Relaxed surfaces of CdGeTeO6 (P312)

Miller indices refer to the conventional cell with roughly a = 5.0 Å, c = 4.8 Å. A slab's termination, or an adsorbate's site, needn't be the most stable one. Unless it was free, the lattice is the bulk crystal's, which may come from another functional.

A (0001) slab with H2O added as an adsorbate (8 Cd, 8 Ge, 2 H, 49 O and 8 Te atoms), relaxed in r2SCAN with the first 22 atoms held:
75
Lattice="5.0498 8.7466 0 -5.0498 8.7466 0 0 0 24.1336" pbc="T T F"
Cd -0.013 8.73 6.607
Cd 5.038 8.728 6.607
O -4.028 7.028 7.241
O 1.021 7.032 7.248
O -2.024 8.738 7.205
O 3.028 8.745 7.206
O 0.964 1.721 7.261
O -1.528 2.706 7.298
O 0.637 4.341 7.35
O -1.551 6.091 7.282
O 3.495 6.097 7.275
O 0.966 10.469 7.256
O -1.532 11.442 7.292
O 0.628 13.085 7.336
Ge -0.024 11.702 8.348
Te -0.015 14.533 8.342
Ge -0.018 2.958 8.356
Te -0.011 5.789 8.351
Ge -2.505 7.242 8.362
Ge 2.546 7.25 8.363
Te -2.513 10.247 8.369
Te 2.538 10.255 8.369
O -3.209 8.724 9.34
O 1.844 8.73 9.342
O -0.89 1.576 9.408
O 1.555 2.745 9.441
O -3.456 6.015 9.419
O 1.598 6.022 9.426
O -0.908 7.192 9.393
O 4.144 7.195 9.383
O -0.886 10.315 9.4
O 1.548 11.495 9.438
O -0.681 4.359 9.476
O -0.689 13.104 9.467
Cd 2.48 4.38 10.803
Cd -5.024 8.733 10.834
Cd 0.04 8.747 10.838
Cd 2.491 13.126 10.794
O 0.913 1.633 12.183
O 3.416 5.972 12.2
O -4.079 7.127 12.208
O 0.964 7.123 12.214
O -1.842 8.721 12.171
O 3.197 8.731 12.171
O 0.923 10.383 12.223
O -1.597 11.527 12.204
O 0.647 4.359 12.263
O -1.647 5.946 12.253
O 3.416 11.568 12.255
O 0.692 13.106 12.278
Ge -0.02 2.874 13.256
Te -0.013 5.868 13.276
Ge -2.511 7.329 13.302
Ge 2.541 7.322 13.29
Te -2.529 10.17 13.254
Te 2.532 10.157 13.299
Ge -0.026 11.633 13.252
Te -0.028 14.619 13.257
O 1.524 2.704 14.315
O 4.047 7.067 14.341
O -3.152 8.735 14.301
O 1.891 8.707 14.307
O -0.968 1.721 14.356
O -0.499 4.36 14.436
O -3.513 6.1 14.39
O 1.576 6.056 14.369
O -0.999 7.062 14.361
O -0.979 10.462 14.351
O 1.486 11.402 14.397
O -0.56 13.107 14.368
Cd -2.517 4.36 14.991
Cd 2.516 4.386 15.268
H -1.339 11.012 15.943
O -1.758 11.539 16.682
H -2.468 10.963 16.989

A (0001) slab with NH3 added as an adsorbate (8 Cd, 8 Ge, 3 H, 1 N, 48 O and 8 Te atoms), relaxed in r2SCAN with the first 22 atoms held:
76
Lattice="5.0498 8.7466 0 -5.0498 8.7466 0 0 0 24.1336" pbc="T T F"
Cd -0.013 8.73 6.607
Cd 5.038 8.728 6.607
O -4.028 7.028 7.241
O 1.021 7.032 7.248
O -2.024 8.738 7.205
O 3.028 8.745 7.206
O 0.964 1.721 7.261
O -1.528 2.706 7.298
O 0.637 4.341 7.35
O -1.551 6.091 7.282
O 3.495 6.097 7.275
O 0.966 10.469 7.256
O -1.532 11.442 7.292
O 0.628 13.085 7.336
Ge -0.024 11.702 8.348
Te -0.015 14.533 8.342
Ge -0.018 2.958 8.356
Te -0.011 5.789 8.351
Ge -2.505 7.242 8.362
Ge 2.546 7.25 8.363
Te -2.513 10.247 8.369
Te 2.538 10.255 8.369
O -3.208 8.724 9.342
O 1.842 8.731 9.341
O -0.89 1.578 9.41
O 1.552 2.741 9.443
O -3.456 6.015 9.419
O 1.6 6.018 9.422
O -0.909 7.192 9.392
O 4.147 7.198 9.382
O -0.888 10.318 9.401
O 1.547 11.494 9.439
O -0.682 4.358 9.475
O -0.687 13.103 9.468
Cd 2.482 4.369 10.804
Cd -5.01 8.744 10.839
Cd 0.027 8.764 10.836
Cd 2.489 13.119 10.79
O 0.92 1.638 12.231
O -1.659 5.938 12.249
O 3.433 5.988 12.177
O -4.08 7.127 12.212
O 0.955 7.134 12.162
O -1.852 8.727 12.178
O 3.204 8.742 12.165
O 0.926 10.388 12.228
O -1.608 11.537 12.217
O -1.632 2.829 12.274
O 0.645 4.349 12.25
O 0.7 13.1 12.291
Te -0.006 5.875 13.242
Ge 2.533 7.32 13.246
Ge -0.016 2.881 13.277
Ge -2.512 7.335 13.302
Te -2.512 10.17 13.294
Te 2.532 10.159 13.303
Ge -0.036 11.625 13.272
Te -0.028 14.613 13.253
O 1.588 6.05 14.292
O -0.991 7.06 14.344
O 4.042 7.075 14.332
O -3.154 8.726 14.315
O 1.897 8.694 14.298
O -0.974 1.727 14.373
O 1.53 2.704 14.374
O -0.478 4.373 14.433
O -3.523 6.108 14.401
O -0.974 10.466 14.362
O 1.484 11.392 14.413
O -0.569 13.111 14.372
Cd -2.505 4.36 14.922
Cd -2.545 13.07 15.304
H 3.523 6.511 16.188
N 2.978 5.911 16.821
H 2.142 6.435 17.054
H -1.542 14.493 17.666

A (0001) slab (8 Cd, 8 Ge, 48 O and 8 Te atoms), relaxed in r2SCAN with the first 22 atoms held:
72
Lattice="5.0498 8.7466 0 -5.0498 8.7466 0 0 0 24.1336" pbc="T T F"
Cd -0.013 8.73 6.607
Cd 5.038 8.728 6.607
O -4.028 7.028 7.241
O 1.021 7.032 7.248
O -2.024 8.738 7.205
O 3.028 8.745 7.206
O 0.964 1.721 7.261
O -1.528 2.706 7.298
O 0.637 4.341 7.35
O -1.551 6.091 7.282
O 3.495 6.097 7.275
O 0.966 10.469 7.256
O -1.532 11.442 7.292
O 0.628 13.085 7.336
Ge -0.024 11.702 8.348
Te -0.015 14.533 8.342
Ge -0.018 2.958 8.356
Te -0.011 5.789 8.351
Ge -2.505 7.242 8.362
Ge 2.546 7.25 8.363
Te -2.513 10.247 8.369
Te 2.538 10.255 8.369
O -3.209 8.724 9.34
O 1.842 8.731 9.341
O -0.89 1.576 9.408
O 1.553 2.742 9.442
O -3.456 6.013 9.418
O 1.599 6.02 9.424
O -0.908 7.194 9.39
O 4.145 7.194 9.385
O -0.889 10.318 9.403
O 1.548 11.495 9.438
O -0.68 4.359 9.478
O -0.687 13.104 9.467
Cd 2.482 4.375 10.795
Cd -5.015 8.746 10.837
Cd 0.037 8.75 10.838
Cd 2.482 13.121 10.795
O 0.92 1.644 12.211
O -1.627 2.822 12.246
O -1.643 5.947 12.227
O 3.407 5.95 12.227
O -4.082 7.119 12.192
O 0.967 7.12 12.193
O -1.849 8.731 12.159
O 3.201 8.733 12.161
O 0.92 10.391 12.212
O -1.626 11.567 12.244
O 0.678 4.354 12.293
O 0.675 13.101 12.293
Ge -0.028 2.873 13.27
Te -0.019 5.878 13.264
Ge -2.511 7.329 13.281
Ge 2.539 7.331 13.282
Te -2.52 10.16 13.286
Te 2.53 10.162 13.288
Ge -0.029 11.62 13.27
Te -0.02 14.625 13.264
O -1.003 7.074 14.337
O 4.049 7.077 14.337
O -3.166 8.712 14.289
O 1.884 8.714 14.29
O -0.981 1.721 14.356
O 1.495 2.656 14.388
O -0.508 4.369 14.427
O -3.496 6.095 14.373
O 1.553 6.097 14.375
O -0.982 10.468 14.354
O 1.495 11.405 14.388
O -0.511 13.117 14.427
Cd -2.522 13.102 15.025
Cd 2.531 13.103 15.024
